Relaxed surfaces of CaSr3B8O16 (P-1)

Miller indices refer to the conventional cell with roughly a = 8.7 Å, b = 14.2 Å, c = 5.1 Å, alpha = 90.0°, beta = 90.0°, gamma = 90.0°. A slab's termination, or an adsorbate's site, needn't be the most stable one. Unless it was free, the lattice is the bulk crystal's, which may come from another functional.

A (010) slab (16 B, 2 Ca, 32 O and 6 Sr atoms), relaxed in r2SCAN with the first 22 atoms held:
56
Lattice="5.0717 0 0 0.0091 8.7033 0 0 0 27.7319" pbc="T T F"
B 0.617 2.097 11.177
B 3.156 2.051 11.176
O 3.064 0.838 11.984
O 0.699 0.87 11.997
O 0.527 3.27 12.044
O 3.238 3.238 12.053
B 1.875 0.268 12.352
B 4.413 3.836 12.422
Sr 1.885 5.236 12.384
Sr 4.425 7.584 12.418
O 1.88 7.771 13.003
O 4.408 5.036 13.082
O 1.873 5.102 14.878
O 4.409 7.723 14.973
B 1.878 3.89 15.494
Ca 4.426 5.16 15.482
Sr 1.885 7.555 15.54
B 4.409 0.253 15.571
O 0.696 3.272 15.81
O 3.075 3.312 15.843
O 0.527 0.853 15.893
O 3.236 0.875 15.919
O 3.164 0.761 7.825
O 0.635 3.387 7.81
Sr 0.62 0.919 8.398
Sr 3.16 3.233 8.385
B 0.632 4.607 8.404
B 3.17 8.246 8.421
O 1.809 5.234 8.743
O 4.514 5.21 8.744
O 1.98 7.645 8.764
O 4.347 7.62 8.758
B 1.891 6.442 9.593
B 4.427 6.4 9.591
O 4.423 2.009 10.359
O 1.887 2.177 10.364
O 3.161 6.333 10.411
O 0.622 6.496 10.412
B 0.618 2.076 16.68
B 3.158 2.134 16.703
O 0.591 6.096 17.419
O 3.145 6.251 17.42
O 1.88 2.05 17.506
O 4.433 2.209 17.506
B 1.867 6.18 18.232
B 4.405 6.231 18.248
O 1.788 7.455 19
O 4.494 7.474 19.027
O 1.948 5.005 19.109
O 4.329 5.042 19.137
Ca 0.597 3.124 19.336
B 0.613 8.105 19.319
Sr 3.137 0.788 19.406
B 3.147 4.406 19.454
O 0.612 0.656 19.849
O 3.154 3.185 20.028

A (110) slab (32 B, 4 Ca, 64 O and 12 Sr atoms), relaxed in r2SCAN:
112
Lattice="5.0717 0 0 0.0336 16.6999 0 0 0 29.7301" pbc="T T F"
Sr 4.432 8.487 7.801
O 1.881 8.283 7.923
O 3.257 16.662 7.953
Ca 0.643 0.222 8.06
B 3.206 1.154 8.621
B 1.887 9.478 8.608
O 2.006 1.738 8.937
O 4.381 1.782 8.943
O 0.712 10.103 8.911
O 3.082 10.059 8.926
O 0.673 3.759 9.167
O 4.42 12.065 9.216
Sr 3.213 14.297 9.209
O 0.7 15.066 9.152
O 3.163 3.821 9.318
Sr 1.903 5.995 9.34
O 4.417 6.728 9.284
O 1.929 12.13 9.375
B 1.912 3.066 9.616
B 4.459 3.149 9.61
B 0.634 11.435 9.633
B 3.178 11.36 9.647
B 0.688 14.977 10.513
B 4.432 6.657 10.642
O 1.824 2.847 11.083
O 4.539 2.945 11.078
O 3.268 11.082 11.102
O 0.555 11.166 11.092
O 1.868 14.945 11.198
O 4.56 14.889 11.16
O 0.561 6.567 11.293
O 3.255 6.609 11.338
B 0.643 2.901 11.778
B 4.452 11.095 11.792
B 4.47 14.796 12.62
B 1.94 14.822 12.675
B 0.653 6.503 12.754
B 3.187 6.524 12.819
Sr 3.179 3.522 13.006
Sr 1.917 11.817 12.994
O 3.208 14.067 12.993
O 1.91 5.784 13.148
O 0.667 14.154 13.127
O 0.642 2.963 13.151
O 4.455 11.122 13.167
O 4.392 16.156 13.199
O 4.465 5.865 13.279
O 0.73 7.881 13.301
O 2.028 16.149 13.277
O 3.105 7.865 13.398
B 3.184 0.073 13.543
B 1.908 8.484 13.654
O 3.189 1.272 14.196
O 1.9 9.683 14.294
Sr 0.639 0.902 14.653
Ca 4.466 9.216 14.656
Ca 0.633 4.707 15.074
Sr 4.46 13.021 15.077
O 3.199 4.24 15.436
O 1.91 12.651 15.534
B 3.191 5.439 16.076
B 1.915 13.85 16.187
O 1.994 6.058 16.332
O 4.369 6.042 16.429
O 0.634 8.058 16.451
O 0.741 14.466 16.531
O 3.105 14.474 16.453
O 0.644 2.801 16.563
O 3.189 8.139 16.582
O 4.457 10.96 16.579
O 4.465 16.469 16.603
Sr 3.182 2.106 16.736
Sr 1.92 10.4 16.724
O 1.924 16.555 16.737
B 1.912 7.399 16.911
B 4.446 7.42 16.976
B 0.663 15.827 17.11
B 3.192 15.8 17.055
B 0.647 2.828 17.938
B 4.456 11.022 17.953
O 1.844 7.314 18.392
O 4.538 7.356 18.437
O 3.265 15.678 18.532
O 1.831 2.841 18.628
O 4.545 2.757 18.638
O 3.275 11.076 18.647
O 0.573 15.734 18.57
O 0.56 10.978 18.652
B 0.667 7.266 19.088
B 4.445 15.645 19.217
B 4.465 2.488 20.097
B 1.921 2.563 20.083
B 0.64 10.774 20.12
B 3.187 10.857 20.114
O 3.17 1.793 20.355
O 0.682 7.195 20.446
Sr 3.196 7.928 20.39
O 1.936 10.102 20.412
O 0.679 1.858 20.514
Sr 1.92 16.326 20.521
O 4.426 10.164 20.563
O 4.433 15.557 20.578
O 4.387 3.82 20.82
O 2.017 3.864 20.804
O 0.718 12.141 20.787
O 3.093 12.185 20.793
B 3.212 4.445 21.122
B 1.893 12.769 21.109
Ca 4.456 13.701 21.67
O 3.218 5.64 21.807
O 1.875 13.961 21.777
Sr 0.667 5.436 21.929

A (1-10) slab (32 B, 4 Ca, 64 O and 12 Sr atoms), relaxed in r2SCAN:
112
Lattice="5.0717 0 0 0.0153 16.4881 0 0 0 29.9623" pbc="T T F"
Sr 3.207 10.559 7.839
Sr 1.887 2.091 7.956
O 4.405 2.311 8.076
O 0.689 10.833 8.086
B 0.683 9.617 8.732
B 4.412 1.152 8.82
O 1.857 8.972 9
O 4.558 9.019 9.019
O 3.239 0.526 9.138
O 0.536 0.595 9.178
O 1.888 4.013 9.231
O 3.223 6.995 9.186
O 3.221 12.344 9.237
Sr 4.438 4.751 9.306
O 0.641 6.923 9.334
O 1.879 15.059 9.414
Ca 0.648 12.963 9.479
B 1.935 7.598 9.64
O 4.482 14.993 9.557
B 4.465 7.676 9.653
B 3.179 15.669 9.837
B 0.647 15.764 9.862
B 1.897 4.077 10.591
B 3.206 12.359 10.588
O 2.014 7.776 11.113
O 4.378 7.854 11.125
O 3.094 4.151 11.25
O 2.003 12.418 11.246
O 0.715 4.114 11.278
O 4.387 12.343 11.281
O 3.108 15.897 11.305
O 0.732 15.999 11.326
B 3.192 7.831 11.81
B 1.927 15.974 11.998
B 3.184 4.218 12.71
B 4.459 12.517 12.75
B 1.916 12.557 12.699
B 0.641 4.192 12.756
O 4.449 4.939 13.096
Sr 0.659 7.212 13.062
O 0.645 13.291 13.051
Ca 4.457 15.422 13.135
O 1.911 4.847 13.232
O 3.188 7.793 13.181
O 3.196 13.204 13.183
O 0.555 2.848 13.321
O 3.265 2.851 13.273
O 1.837 11.221 13.338
O 4.551 11.211 13.396
O 1.939 15.975 13.361
B 4.439 2.229 13.608
B 0.667 10.599 13.689
O 4.435 1.043 14.29
O 0.674 9.406 14.363
Sr 1.913 1.518 14.81
Sr 3.194 9.782 14.776
Sr 3.193 5.995 15.152
Sr 1.927 14.219 15.186
O 4.446 14.595 15.599
O 0.67 6.471 15.672
B 4.454 13.403 16.273
B 0.666 5.285 16.354
O 4.551 4.666 16.642
O 3.181 8.026 16.601
O 0.57 12.79 16.566
O 3.284 12.78 16.624
O 3.194 2.666 16.731
O 1.84 4.662 16.69
Ca 0.663 8.579 16.827
O 1.925 10.797 16.779
O 1.932 16.208 16.782
Sr 4.447 0.301 16.9
O 0.656 2.574 16.866
O 4.476 10.71 16.912
B 4.464 3.322 17.206
B 0.661 11.484 17.212
B 1.921 3.295 17.253
B 3.205 11.445 17.263
B 3.194 8.028 17.964
B 1.929 16.171 18.153
O 4.388 8.002 18.636
O 2.011 3.362 18.713
O 4.39 3.399 18.685
O 2.013 8.104 18.657
O 3.118 11.583 18.716
O 0.734 11.658 18.682
O 0.742 16.148 18.837
O 3.107 16.225 18.849
B 3.209 3.436 19.372
B 1.915 11.642 19.375
B 4.474 8.237 20.101
B 1.942 8.333 20.125
B 0.656 16.325 20.309
B 3.186 16.403 20.322
O 0.639 9.008 20.406
O 3.241 8.942 20.548
Ca 4.473 11.038 20.484
O 4.464 0.591 20.628
Sr 0.667 2.762 20.657
O 3.217 3.5 20.731
O 1.9 11.657 20.725
O 1.883 0.518 20.777
O 4.569 6.918 20.785
O 1.867 6.987 20.824
O 0.562 14.982 20.943
O 3.263 15.029 20.962
B 0.694 6.361 21.143
B 4.438 14.385 21.231
O 0.701 5.202 21.886
O 4.432 13.168 21.876
Sr 3.218 5.423 22.006
Sr 1.913 13.442 22.124

A (120) slab (32 B, 4 Ca, 64 O and 12 Sr atoms), relaxed in r2SCAN with the first 47 atoms held:
112
Lattice="5.0717 0 0 0.0428 22.5752 0 0 0 28.5834" pbc="T T F"
Ca 4.435 3.207 11.94
O 0.717 8.83 11.984
O 3.082 8.813 11.953
B 0.636 10.3 12.112
B 3.174 10.265 12.082
O 1.836 14.301 12.184
O 4.547 14.271 12.171
Sr 3.199 19.906 12.209
O 0.675 19.419 12.547
O 4.418 5.525 13.146
Sr 1.894 5.038 13.484
O 3.257 10.642 13.509
O 0.546 10.673 13.522
B 4.457 14.644 13.581
B 1.919 14.679 13.611
O 2.01 16.131 13.74
O 4.376 16.114 13.709
B 3.2 16.805 13.809
Ca 0.658 21.737 13.753
O 0.607 2.737 14.015
O 3.163 2.859 14.116
O 3.204 18.15 14.053
B 4.431 10.877 14.172
O 3.19 14.071 14.165
O 0.651 14.199 14.275
O 3.211 21.404 14.261
B 4.427 6.112 14.385
B 3.163 0.16 14.538
O 1.966 0.829 14.628
Sr 0.659 17.929 14.626
O 4.345 0.839 14.679
B 1.883 2.289 14.691
B 4.423 2.319 14.739
O 0.545 6.378 15.011
O 3.254 6.38 15.046
Sr 1.903 11.993 15.017
O 4.426 11.401 15.437
O 0.676 20.332 15.702
O 1.805 2.777 16.094
O 4.514 2.779 16.128
Sr 3.199 19.739 16.122
B 0.636 6.838 16.401
B 3.177 6.868 16.448
O 0.714 8.318 16.461
O 3.093 8.328 16.512
Sr 4.443 13.803 16.513
B 1.896 8.997 16.601
O 4.425 21.665 7.632
Sr 1.92 20.961 7.961
O 0.694 18.772 8.557
O 3.242 14.784 8.71
Ca 0.659 15.084 8.654
O 3.179 18.882 8.676
B 3.225 16.134 8.937
B 4.445 22.078 8.895
O 2.024 16.789 9.034
O 4.399 16.835 9.021
B 1.932 18.274 9.208
B 4.477 18.355 9.174
O 0.576 22.241 9.579
O 3.267 22.278 9.614
O 0.674 13.603 10.256
Sr 3.196 12.904 10.619
O 4.559 18.663 10.627
O 1.848 18.572 10.664
B 0.618 0.11 10.953
B 3.156 0.147 11.004
O 0.695 1.623 10.992
O 3.071 1.638 11.073
B 1.874 2.312 11.133
Sr 4.438 7.005 11.246
B 0.667 18.869 11.288
O 1.861 3.65 11.388
O 4.428 10.734 11.436
B 0.663 14.069 11.533
O 1.887 6.821 11.572
O 1.916 10.862 11.557
O 1.92 22.173 11.598
O 4.477 22.297 11.692
B 1.893 8.149 11.865
B 0.634 2.998 16.761
O 4.452 17.486 16.842
O 1.912 17.613 16.94
O 1.913 6.313 16.994
O 1.884 10.302 16.952
O 1.898 13.548 17.046
B 0.671 20.889 16.96
O 4.433 6.437 17.106
Ca 4.452 9.964 17.112
B 1.902 14.886 17.326
O 3.094 15.559 17.416
O 0.724 15.574 17.455
B 3.183 17.036 17.529
B 0.645 17.073 17.561
O 4.565 21.092 17.623
O 1.855 21.166 17.584
Sr 3.172 4.164 17.682
O 0.649 3.506 18.018
O 3.257 17.441 18.93
O 0.563 17.475 18.948
B 1.943 21.455 19.036
B 4.485 21.383 19.079
O 1.994 0.362 19.216
O 4.364 0.32 19.259
B 3.19 1.01 19.342
O 3.195 2.359 19.638
B 4.438 17.676 19.63
O 3.188 20.843 19.573
O 0.703 20.962 19.695
Sr 0.643 2.157 19.918
Sr 1.914 18.841 20.472
O 4.426 18.151 20.872
